Relaxed structures from a DFT study of the asymmetric 45.0° tilt grain boundary about [110], (-2 2 7)/(-5 5 3) in CsCl-type RuAl

They can include metastable forms and reference structures, such as a clean host or a free molecule. Learned potentials proposed many of the starting structures, and made any amorphous part.

A form of the boundary (248 Al and 248 Ru atoms), relaxed in r2SCAN:
496
Lattice="8.4373 0 0.0004 2.1093 16.0635 0.0031 4.2078 -6.1588 49.1418" pbc="T T T"
Ru 1.055 8.032 0
Ru 5.273 8.032 0
Al 3.163 3.516 0.211
Al 7.383 3.515 0.206
Ru 3.163 15.08 0.392
Ru 7.384 15.076 0.392
Al 5.273 10.572 0.579
Al 9.493 10.567 0.586
Ru 3.165 6.051 0.798
Ru 7.382 6.05 0.798
Al 1.055 1.546 0.992
Al 5.273 1.55 0.986
Ru 5.276 13.105 1.174
Ru 9.49 13.106 1.174
Al 3.162 8.596 1.368
Al 7.385 8.595 1.372
Ru 1.053 4.082 1.584
Ru 5.275 4.083 1.584
Al 5.274 15.64 1.772
Al 9.492 15.64 1.774
Ru 3.165 11.133 1.958
Ru 7.383 11.137 1.952
Al 5.277 6.613 2.176
Al 9.49 6.615 2.166
Ru 3.163 2.107 2.374
Ru 7.384 2.11 2.373
Al 3.165 13.67 2.547
Al 7.383 13.671 2.564
Ru 5.272 9.159 2.735
Ru 9.495 9.151 2.751
Al 3.168 4.635 2.972
Al 7.379 4.641 2.976
Ru 5.274 0.152 3.148
Ru 1.055 0.135 3.159
Al 5.283 11.703 3.333
Al 9.484 11.701 3.331
Ru 3.159 7.181 3.535
Ru 7.389 7.185 3.541
Al 1.055 2.676 3.757
Al 5.274 2.677 3.759
Ru 5.267 14.235 3.936
Ru 9.5 14.233 3.937
Al 3.167 9.719 4.125
Al 7.381 9.731 4.114
Ru 9.493 5.202 4.336
Ru 5.273 5.201 4.358
Al 3.167 0.704 4.546
Al 7.382 0.705 4.545
Ru 3.164 12.257 4.701
Ru 7.384 12.265 4.735
Al 9.498 7.731 4.93
Al 5.271 7.766 4.881
Ru 3.172 3.233 5.157
Ru 7.376 3.234 5.158
Al 3.165 14.78 5.334
Al 7.383 14.83 5.277
Ru 5.281 10.303 5.482
Ru 9.486 10.295 5.479
Al 3.143 5.764 5.714
Al 7.404 5.769 5.716
Ru 1.056 1.268 5.916
Ru 5.275 1.291 5.947
Al 5.25 12.813 6.101
Al 9.516 12.808 6.103
Ru 3.169 8.308 6.28
Ru 7.383 8.318 6.265
Al 9.493 3.799 6.525
Al 5.275 3.783 6.58
Ru 3.169 -0.716 6.706
Ru 7.379 -0.716 6.704
Al 7.386 10.836 6.913
Al 3.162 10.858 6.861
Ru 5.271 6.368 7.016
Ru 9.494 6.321 7.121
Al 3.189 1.797 7.335
Al 7.36 1.8 7.335
Ru 7.384 13.432 7.403
Ru 3.164 13.35 7.504
Al 5.316 8.911 7.59
Al 9.453 8.902 7.583
Ru 3.149 4.352 7.923
Ru 7.402 4.362 7.923
Al 1.056 -0.192 8.02
Al 5.275 -0.125 8.042
Ru 5.271 11.387 8.289
Ru 9.495 11.385 8.295
Al 3.173 6.819 8.491
Al 7.374 6.86 8.46
Ru 9.494 2.289 8.663
Ru 5.275 2.344 8.921
Ru 3.163 9.315 8.937
Al 5.304 13.847 8.885
Al 9.463 13.847 8.888
Al 5.281 5.094 9.093
Ru 7.388 9.364 9.158
Al 9.49 4.92 9.416
Al 7.382 12.209 9.442
Ru 3.164 0.214 9.537
Ru 7.387 0.216 9.536
Ru 9.486 7.517 9.699
Ru 5.282 7.556 9.719
Al 3.162 11.871 9.692
Al 3.005 2.987 9.948
Al 7.544 2.991 9.945
Ru 3.165 14.384 10.146
Al 5.038 9.924 10.336
Al 9.723 9.894 10.335
Ru 7.383 14.744 10.287
Al 9.494 0.669 10.748
Ru 3.192 5.541 10.881
Ru 7.35 5.549 10.876
Al 5.275 3.702 11.139
Ru 5.351 12.325 11.202
Ru 9.418 12.313 11.207
Al 7.385 10.646 11.286
Ru 4.096 1.351 11.512
Ru 6.461 1.353 11.512
Ru 9.491 2.913 11.608
Ru 3.174 8.479 11.817
Al 5.243 6.902 11.929
Al 9.522 6.946 11.933
Ru 7.37 8.345 12.016
Al 3.165 13.325 12.242
Ru 3.113 -1.106 12.309
Ru 7.436 -1.111 12.311
Al 7.385 13.409 12.27
Al 3.173 3.654 12.679
Al 7.377 3.662 12.676
Al 5.284 9.845 12.956
Al 9.483 9.858 12.953
Ru 5.269 4.899 13.218
Ru 9.499 4.943 13.2
Ru 3.166 11.159 13.287
Al 5.276 -0.007 13.356
Al 9.492 0.071 13.368
Ru 7.382 11.251 13.516
Al 3.15 6.355 13.647
Al 7.398 6.315 13.683
Ru 3.114 1.423 13.832
Ru 7.435 1.426 13.832
Al 5.243 12.617 13.957
Al 9.524 12.618 13.956
Ru 5.27 7.687 14.234
Ru 9.493 7.716 14.247
Al 5.272 2.732 14.523
Al 9.495 2.785 14.512
Ru 7.383 13.956 14.634
Ru 11.601 13.974 14.592
Al 7.376 9.032 14.779
Al 3.17 9.057 14.758
Ru 7.372 4.139 15.095
Ru 3.175 4.152 15.093
Al 3.162 -0.754 15.17
Al 7.385 -0.753 15.169
Ru 5.269 10.426 15.388
Ru 9.497 10.432 15.393
Al 5.275 5.528 15.699
Al 9.49 5.527 15.66
Ru 5.273 0.602 15.8
Ru 9.492 0.605 15.839
Al 11.604 11.768 15.899
Al 7.38 11.775 16.027
Ru 3.16 6.902 16.186
Ru 7.385 6.897 16.201
Al 3.165 1.967 16.413
Al 7.381 1.962 16.418
Ru 5.266 13.144 16.528
Ru 9.499 13.144 16.529
Al 5.268 8.248 16.772
Al 9.496 8.253 16.781
Ru 5.272 3.333 17.026
Ru 9.492 3.335 17.024
Al 5.272 -1.575 17.171
Al 9.492 -1.583 17.161
Ru 3.163 9.618 17.344
Ru 7.382 9.596 17.352
Al 3.163 4.718 17.59
Al 7.382 4.715 17.592
Ru 3.165 -0.21 17.748
Ru 7.38 -0.215 17.748
Al 5.278 10.969 17.922
Al 9.485 10.969 17.927
Ru 5.272 6.071 18.182
Ru 9.491 6.071 18.169
Al 5.273 1.142 18.34
Al 9.491 1.145 18.356
Ru 7.381 12.319 18.536
Ru 11.601 12.306 18.502
Al 3.16 7.432 18.718
Al 7.383 7.428 18.729
Ru 3.163 2.515 18.94
Ru 7.382 2.513 18.94
Al 5.268 13.67 19.086
Al 9.495 13.669 19.088
Ru 5.269 8.786 19.309
Ru 9.493 8.788 19.313
Al 5.272 3.88 19.533
Al 9.491 3.882 19.53
Ru 5.271 -1.034 19.701
Ru 9.491 -1.038 19.699
Al 7.38 10.138 19.885
Al 11.6 10.142 19.887
Ru 3.163 5.245 20.107
Ru 7.381 5.243 20.109
Al 3.16 0.327 20.281
Al 7.383 0.327 20.28
Ru 5.271 11.498 20.469
Ru 9.49 11.497 20.471
Al 5.271 6.606 20.694
Al 9.49 6.605 20.687
Ru 5.271 1.687 20.871
Ru 9.49 1.69 20.878
Al 11.599 12.849 21.05
Al 7.381 12.855 21.065
Ru 7.381 7.965 21.26
Ru 11.598 7.964 21.257
Al 3.162 3.056 21.463
Al 7.38 3.055 21.462
Ru 3.16 -1.852 21.637
Ru 7.382 -1.851 21.639
Al 5.27 9.322 21.844
Al 9.49 9.323 21.846
Ru 5.271 4.417 22.049
Ru 9.489 4.418 22.046
Al 5.27 -0.493 22.235
Al 9.489 -0.492 22.235
Ru 7.379 10.68 22.423
Ru 11.6 10.681 22.425
Al 3.161 5.781 22.63
Al 7.38 5.781 22.631
Ru 3.161 0.87 22.815
Ru 7.38 0.871 22.815
Al 5.272 12.038 23.011
Al 9.488 12.038 23.009
Ru 5.27 7.143 23.211
Ru 9.489 7.143 23.21
Al 5.269 2.23 23.402
Al 9.489 2.232 23.405
Ru 5.27 -2.666 23.597
Ru 9.488 -2.669 23.593
Al 7.38 8.503 23.794
Al 11.597 8.502 23.793
Ru 3.161 3.595 23.988
Ru 7.379 3.594 23.987
Al 3.159 -1.308 24.177
Al 7.38 -1.307 24.179
Ru 5.269 9.862 24.376
Ru 9.488 9.863 24.377
Al 5.27 4.957 24.573
Al 9.487 4.957 24.57
Ru 5.269 0.051 24.765
Ru 9.488 0.052 24.767
Al 7.377 11.221 24.963
Al 11.598 11.222 24.965
Ru 7.378 6.32 25.156
Ru 11.596 6.319 25.155
Al 3.16 1.412 25.349
Al 7.377 1.411 25.349
Ru 5.268 12.583 25.55
Ru 9.487 12.58 25.546
Al 5.268 7.682 25.738
Al 9.487 7.684 25.741
Ru 5.268 2.771 25.933
Ru 9.487 2.771 25.931
Al 5.269 -2.124 26.134
Al 9.485 -2.124 26.132
Ru 7.377 9.043 26.328
Ru 11.596 9.044 26.328
Al 7.377 4.133 26.512
Al 11.596 4.133 26.513
Ru 3.157 -0.767 26.718
Ru 7.378 -0.766 26.72
Al 5.267 10.406 26.908
Al 9.487 10.407 26.908
Ru 5.268 5.496 27.097
Ru 9.486 5.497 27.094
Al 5.267 0.591 27.296
Al 9.487 0.592 27.299
Ru 7.375 11.765 27.504
Ru 11.597 11.766 27.506
Al 7.377 6.859 27.68
Al 11.595 6.858 27.68
Ru 3.159 1.95 27.886
Ru 7.376 1.949 27.883
Al 3.158 -2.935 28.093
Al 7.376 -2.941 28.078
Ru 5.267 8.224 28.264
Ru 9.486 8.227 28.272
Al 9.485 3.308 28.449
Al 5.267 3.309 28.456
Ru 5.267 -1.583 28.672
Ru 9.485 -1.584 28.674
Al 7.374 9.587 28.862
Al 11.597 9.587 28.862
Ru 7.376 4.671 29.034
Ru 11.594 4.669 29.035
Al 3.157 -0.228 29.255
Al 7.377 -0.224 29.258
Ru 9.486 10.948 29.442
Ru 5.266 10.952 29.443
Al 5.266 6.032 29.613
Al 9.485 6.034 29.609
Ru 5.264 1.126 29.83
Ru 9.488 1.128 29.834
Al 5.262 -3.755 30.055
Al 9.489 -3.756 30.057
Ru 7.375 7.401 30.202
Ru 11.594 7.399 30.203
Al 7.374 2.486 30.414
Al 11.597 2.482 30.424
Ru 3.156 -2.392 30.64
Ru 7.376 -2.405 30.607
Al 5.266 8.769 30.786
Al 9.484 8.772 30.803
Ru 5.266 3.843 30.974
Ru 9.485 3.843 30.961
Al 5.272 -1.055 31.216
Al 9.479 -1.055 31.221
Ru 7.377 10.129 31.395
Ru 11.592 10.124 31.395
Al 7.375 5.199 31.55
Al 11.594 5.196 31.552
Ru 7.375 0.318 31.791
Ru 11.594 0.296 31.799
Al 5.265 11.497 31.982
Al 9.485 11.489 31.972
Ru 5.265 6.579 32.118
Ru 9.485 6.581 32.117
Al 5.261 1.661 32.362
Al 9.489 1.666 32.371
Ru 5.258 -3.23 32.614
Ru 9.491 -3.23 32.615
Al 11.592 7.947 32.729
Al 7.376 7.952 32.725
Ru 7.372 3.017 32.942
Ru 11.597 3.012 32.957
Al 7.377 -1.861 33.116
Al 3.153 -1.854 33.243
Ru 5.265 9.309 33.304
Ru 9.484 9.312 33.343
Al 9.482 4.386 33.444
Al 5.267 4.387 33.482
Ru 5.26 -0.518 33.749
Ru 9.488 -0.511 33.755
Ru 7.385 5.775 34.047
Ru 11.582 5.762 34.049
Al 7.372 10.667 33.974
Al 11.595 10.668 33.973
Al 7.381 0.882 34.364
Al 11.587 0.857 34.385
Ru 7.374 -4.042 34.509
Ru 3.156 -4.06 34.55
Al 5.262 7.129 34.63
Al 9.485 7.182 34.62
Ru 5.264 2.198 34.895
Ru 9.487 2.227 34.909
Al 5.233 -2.704 35.187
Al 9.514 -2.703 35.185
Ru 7.322 8.488 35.31
Ru 11.643 8.491 35.311
Al 7.359 3.599 35.459
Al 11.607 3.559 35.496
Ru 7.375 -1.337 35.627
Al 5.265 9.843 35.774
Al 9.481 9.921 35.786
Ru 11.591 -1.245 35.855
Ru 5.258 4.971 35.943
Ru 9.488 5.015 35.925
Al 5.274 0.056 36.19
Al 9.473 0.069 36.187
Al 7.38 6.252 36.466
Al 11.584 6.26 36.463
Ru 7.321 11.025 36.832
Ru 11.644 11.02 36.834
Al 7.372 -3.495 36.872
Al 11.592 -3.411 36.901
Ru 7.387 1.569 37.127
Al 5.235 2.968 37.209
Al 9.514 3.012 37.214
Ru 11.583 1.435 37.325
Ru 5.265 7.001 37.535
Ru 8.296 8.561 37.631
Ru 10.66 8.563 37.631
Ru 5.339 -2.399 37.936
Ru 9.406 -2.411 37.941
Al 7.372 -0.732 37.856
Al 9.482 6.212 38.004
Ru 7.407 4.365 38.266
Ru 11.565 4.373 38.262
Al 5.263 9.245 38.395
Al 5.034 0.021 38.808
Al 9.719 -0.01 38.806
Ru 7.374 -4.83 38.856
Ru 11.591 -4.47 38.996
Al 7.213 6.923 39.198
Al 11.752 6.927 39.195
Ru 5.271 2.397 39.444
Ru 9.475 2.358 39.424
Al 11.595 -1.957 39.451
Ru 7.37 9.698 39.607
Ru 11.593 9.7 39.605
Al 7.374 -2.295 39.7
Al 5.267 4.994 39.727
Ru 7.369 0.55 39.984
Al 9.476 4.82 40.05
Ru 11.594 0.599 40.205
Ru 9.482 7.57 40.222
Al 5.294 -3.933 40.255
Al 9.453 -3.933 40.258
Ru 5.263 7.625 40.479
Al 7.383 3.054 40.683
Al 11.584 3.095 40.652
Ru 5.262 -1.471 40.847
Ru 9.486 -1.473 40.853
Al 9.482 10.039 41.1
Al 13.701 10.106 41.123
Ru 7.355 5.552 41.219
Ru 11.608 5.562 41.219
Ru 11.593 -3.436 41.639
Al 5.304 1.012 41.56
Al 9.441 1.003 41.553
Ru 7.373 -3.518 41.74
Al 7.396 8.114 41.808
Al 11.568 8.117 41.808
Ru 5.263 3.593 42.022
Ru 9.486 3.546 42.127
Al 7.371 -0.922 42.23
Al 11.595 -0.944 42.281
Ru 7.378 10.63 42.438
Ru 11.587 10.63 42.436
Al 5.264 6.115 42.618
Al 9.482 6.131 42.563
Ru 7.374 1.596 42.877
Ru 11.588 1.606 42.862
Al 5.241 -2.894 43.04
Al 9.506 -2.899 43.042
Ru 9.482 8.623 43.196
Ru 13.701 8.646 43.226
Al 7.353 4.145 43.426
Al 11.614 4.15 43.428
Ru 5.271 -0.381 43.664
Ru 9.476 -0.389 43.661
Al 11.592 -4.866 43.808
Al 7.374 -4.916 43.866
Ru 7.38 6.68 43.984
Ru 11.585 6.681 43.985
Al 5.259 2.183 44.213
Al 9.486 2.148 44.262
Ru 7.373 -2.351 44.407
Ru 11.593 -2.343 44.442
Al 7.375 9.209 44.598
Al 11.59 9.21 44.597
Ru 5.263 4.712 44.807
Ru 9.484 4.713 44.785
Al 7.376 0.183 45.029
Al 11.59 0.195 45.018
Ru 5.257 -4.319 45.206
Ru 9.49 -4.321 45.206
Al 9.483 7.237 45.384
Al 13.702 7.238 45.385
Ru 7.368 2.729 45.602
Ru 11.598 2.733 45.607
Al 5.273 -1.787 45.812
Al 9.474 -1.789 45.81
Ru 9.483 9.762 45.994
Ru 13.702 9.779 45.984
Al 7.378 5.273 46.167
Al 11.589 5.279 46.171
Ru 5.262 0.763 46.392
Ru 9.485 0.755 46.408
Al 7.374 -3.757 46.579
Al 11.592 -3.756 46.596
Ru 7.373 7.804 46.77
Ru 11.594 7.807 46.769
Al 5.267 3.299 46.977
Al 9.48 3.301 46.966
Ru 7.374 -1.223 47.19
Ru 11.592 -1.219 47.184
Al 5.265 -5.726 47.368
Al 9.483 -5.726 47.37
Ru 9.482 5.831 47.558
Ru 13.703 5.832 47.559
Al 7.372 1.319 47.771
Al 11.594 1.318 47.775
Ru 5.266 -3.192 47.969
Ru 9.481 -3.191 47.969
Al 9.483 8.364 48.157
Al 13.702 8.368 48.15
Ru 7.375 3.864 48.345
Ru 11.592 3.863 48.345
Al 5.264 -0.653 48.557
Al 9.484 -0.658 48.564
Ru 7.373 -5.162 48.75
Ru 11.594 -5.166 48.751
Al 7.374 6.399 48.937
Al 11.594 6.398 48.932
